Relaxed surfaces of Cu7Si (Fm-3m)

Miller indices refer to the conventional cell with roughly a = 7.3 Å. A slab's termination, or an adsorbate's site, needn't be the most stable one. Unless it was free, the lattice is the bulk crystal's, which may come from another functional.

A (111) slab with Cu3Si beyond the crystal's formula (Cu24Si4), relaxed in r2SCAN:
28
Lattice="5.0676 0 0 -2.5338 4.3887 0 0 0 26.553" pbc="T T F"
Cu 1.268 0.732 7.063
Cu 3.799 0.732 7.063
Si 0 2.926 7.074
Cu 2.534 2.924 7.063
Cu 0 0 9.125
Cu -1.266 2.195 9.148
Cu 1.266 2.195 9.148
Cu 0 4.387 9.148
Cu 0 1.458 11.212
Si 2.534 1.463 11.193
Cu -1.272 3.66 11.212
Cu 1.272 3.66 11.212
Cu 1.267 0.731 13.277
Cu 3.801 0.731 13.277
Cu 0 2.926 13.277
Cu 2.534 2.926 13.277
Cu 2.534 0.005 15.341
Cu 1.272 2.192 15.341
Cu 3.796 2.192 15.341
Si 0 0 15.36
Cu 0 1.464 17.405
Cu 2.534 1.463 17.428
Cu -1.266 3.657 17.405
Cu 1.266 3.657 17.405
Cu 1.266 0.731 19.49
Cu 3.802 0.731 19.49
Si 0 2.926 19.479
Cu 2.534 2.927 19.49

A (111) slab with Cu2Si2 beyond the crystal's formula (Cu23Si5), relaxed in r2SCAN:
28
Lattice="5.0676 0 0 -2.5338 4.3887 0 0 0 26.553" pbc="T T F"
Si 0 0 6.992
Cu 2.534 0.009 7.064
Cu 1.275 2.19 7.064
Cu 3.793 2.19 7.064
Cu 0 1.452 9.132
Cu -1.276 3.663 9.132
Cu 1.276 3.663 9.132
Si 2.534 1.463 9.16
Cu 1.266 0.731 11.216
Cu 3.802 0.731 11.216
Cu 0 2.926 11.187
Cu 2.534 2.927 11.216
Si 0 0 13.277
Cu 2.534 0 13.277
Cu -1.267 2.194 13.277
Cu 1.267 2.194 13.277
Cu 0 1.461 15.337
Cu -1.268 3.658 15.337
Cu 1.268 3.658 15.337
Cu 2.534 1.463 15.366
Cu 1.257 0.726 17.421
Cu 3.81 0.726 17.421
Si 0 2.926 17.393
Cu 2.534 2.937 17.421
Cu -1.259 2.199 19.489
Cu 1.259 2.199 19.489
Cu 0 4.379 19.489
Si 0 0 19.561

A (111) slab with CuSi3 beyond the crystal's formula (Cu22Si6), relaxed in r2SCAN:
28
Lattice="5.0676 0 0 -2.5338 4.3887 0 0 0 26.553" pbc="T T F"
Cu 1.293 0.72 6.981
Cu 2.557 2.908 6.981
Si 3.81 0.726 7.095
Si 0.015 2.917 7.097
Cu -0.001 0 9.079
Cu -1.259 2.187 9.156
Cu 1.267 2.194 9.153
Cu 0.01 4.386 9.156
Cu 0.003 1.455 11.221
Si 2.532 1.464 11.198
Cu -1.271 3.66 11.198
Cu 1.276 3.658 11.221
Cu 1.267 0.731 13.277
Cu 3.801 0.731 13.277
Cu 0 2.926 13.277
Cu 2.534 2.926 13.277
Cu 2.53 0.008 15.332
Cu 3.792 2.193 15.332
Cu 1.271 2.192 15.355
Si -2.532 4.387 15.355
Cu -0.01 1.466 17.397
Cu -1.267 3.657 17.4
Cu 1.259 3.665 17.397
Cu 2.535 1.462 17.474
Si 3.791 0.737 19.458
Si -0.015 2.935 19.456
Cu 1.24 0.742 19.572
Cu 2.511 2.943 19.572

A (111) slab with Cu8 beyond the crystal's formula (Cu36Si4), relaxed in r2SCAN:
40
Lattice="5.0676 0 0 0 8.7774 0 0 0 22.4154" pbc="T T F"
Cu 1.251 0.765 7.082
Cu 3.816 0.765 7.082
Si 0 2.936 7.102
Cu 2.534 2.931 7.072
Cu 1.255 5.091 7.098
Cu 3.813 5.091 7.098
Cu 0 7.319 7.098
Cu 2.534 7.311 7.109
Cu 2.534 0.019 9.12
Cu 2.534 4.395 9.139
Cu 1.262 6.573 9.138
Cu 3.806 6.573 9.138
Cu 0 8.776 9.11
Cu 1.267 2.205 9.165
Cu 3.801 2.205 9.165
Cu 0 4.383 9.195
Cu 0 1.463 11.208
Si 2.534 1.463 11.208
Cu 1.273 3.657 11.243
Cu 3.795 3.657 11.243
Si 0 5.852 11.208
Cu 2.534 5.852 11.208
Cu 1.273 8.046 11.172
Cu 3.795 8.046 11.172
Cu 1.267 0.721 13.25
Cu 3.801 0.721 13.25
Cu 0 7.32 13.22
Cu 0 2.928 13.305
Cu 2.534 2.907 13.295
Cu 1.262 5.13 13.277
Cu 3.806 5.13 13.277
Cu 2.534 7.308 13.276
Cu 1.251 2.161 15.333
Cu 3.816 2.161 15.333
Cu 0 4.384 15.318
Cu 2.534 4.392 15.307
Cu 1.255 6.612 15.317
Cu 3.813 6.612 15.317
Si 0 8.767 15.313
Cu 2.534 8.772 15.344

A (111) slab with Cu12 beyond the crystal's formula (Cu26Si2), relaxed in r2SCAN:
28
Lattice="5.0676 0 0 -2.5338 4.3887 0 0 0 26.553" pbc="T T F"
Cu 1.27 0.733 7.101
Cu 3.798 0.733 7.101
Cu 0 2.926 7.13
Cu 2.534 2.923 7.101
Cu 0 0 9.11
Cu 2.534 0.008 9.166
Cu 1.273 2.191 9.166
Cu 3.794 2.191 9.166
Cu 0 1.458 11.207
Si 2.534 1.463 11.218
Cu -1.271 3.66 11.207
Cu 1.271 3.66 11.207
Cu 1.267 0.731 13.277
Cu 3.801 0.731 13.277
Cu 0 2.926 13.277
Cu 2.534 2.926 13.277
Si 0 0 15.335
Cu 2.534 0.005 15.346
Cu 1.271 2.192 15.346
Cu 3.797 2.192 15.346
Cu 0 1.455 17.387
Cu 2.534 1.463 17.443
Cu -1.273 3.661 17.387
Cu 1.273 3.661 17.387
Cu 0 2.926 19.423
Cu 1.264 0.73 19.452
Cu 3.803 0.73 19.452
Cu 2.534 2.929 19.452
